Relaxed structures: KAgSiF6

In KAgSiF6, every Si atom was replaced by Ge or Sn. Each began in the structure of KAgSiF6, and the atoms and the lattice relaxed within its symmetry.

KAgSiF6 (F-43m), relaxed in r2SCAN (VASP):
{"group": "F-43m", "cell": {"a": 8.218}, "sites": [["Ag", "4c", 0.25, 0.25, 0.25], ["F", "24g", 0.0432, 0.25, 0.75], ["K", "4b", 0, 0, 0.5], ["Si", "4d", 0.25, 0.25, 0.75]]}

KAgSiF6 (F-43m), relaxed in PBE+D3(BJ) (SIESTA):
{"group": "F-43m", "cell": {"a": 8.322}, "sites": [["Ag", "4c", 0.25, 0.25, 0.25], ["F", "24g", 0.0422, 0.25, 0.75], ["K", "4b", 0, 0, 0.5], ["Si", "4d", 0.25, 0.25, 0.75]]}

KAgGeF6 (F-43m), relaxed in r2SCAN (VASP):
{"group": "F-43m", "cell": {"a": 8.414}, "sites": [["Ag", "4c", 0.25, 0.25, 0.25], ["F", "24g", 0.0342, 0.25, 0.75], ["Ge", "4d", 0.25, 0.25, 0.75], ["K", "4b", 0, 0, 0.5]]}

KAgGeF6 (F-43m), relaxed in PBE+D3(BJ) (SIESTA):
{"group": "F-43m", "cell": {"a": 8.549}, "sites": [["Ag", "4c", 0.25, 0.25, 0.25], ["F", "24g", 0.033, 0.25, 0.75], ["Ge", "4d", 0.25, 0.25, 0.75], ["K", "4b", 0, 0, 0.5]]}

KAgSnF6 (F-43m), unstable to distortion according to a learned potential, relaxed in r2SCAN (VASP):
{"group": "F-43m", "cell": {"a": 8.724}, "sites": [["Ag", "4c", 0.25, 0.25, 0.25], ["F", "24g", 0.0234, 0.25, 0.75], ["K", "4b", 0, 0, 0.5], ["Sn", "4d", 0.25, 0.25, 0.75]]}

KAgSnF6 (F-43m), unstable to distortion according to a learned potential, relaxed in PBE+D3(BJ) (SIESTA):
{"group": "F-43m", "cell": {"a": 8.857}, "sites": [["Ag", "4c", 0.25, 0.25, 0.25], ["F", "24g", 0.0214, 0.25, 0.75], ["K", "4b", 0, 0, 0.5], ["Sn", "4d", 0.25, 0.25, 0.75]]}

KAgGeF6 (F-43m), held on the lattice of KAgSiF6, relaxed in PBE (VASP):
{"group": "F-43m", "cell": {"a": 8.377}, "sites": [["Ag", "4c", 0.25, 0.25, 0.25], ["F", "24g", 0.032, 0.25, 0.75], ["Ge", "4d", 0.25, 0.25, 0.75], ["K", "4b", 0, 0, 0.5]]}

KAgGeF6 (F-43m), held on the lattice of KAgSiF6, relaxed in r2SCAN (VASP):
{"group": "F-43m", "cell": {"a": 8.218}, "sites": [["Ag", "4c", 0.25, 0.25, 0.25], ["F", "24g", 0.0306, 0.25, 0.75], ["Ge", "4d", 0.25, 0.25, 0.75], ["K", "4b", 0, 0, 0.5]]}

KAgGeF6 (F-43m), held on the lattice of KAgSiF6, relaxed in PBE+D3(BJ) (SIESTA):
{"group": "F-43m", "cell": {"a": 8.32}, "sites": [["Ag", "4c", 0.25, 0.25, 0.25], ["F", "24g", 0.0291, 0.25, 0.75], ["Ge", "4d", 0.25, 0.25, 0.75], ["K", "4b", 0, 0, 0.5]]}
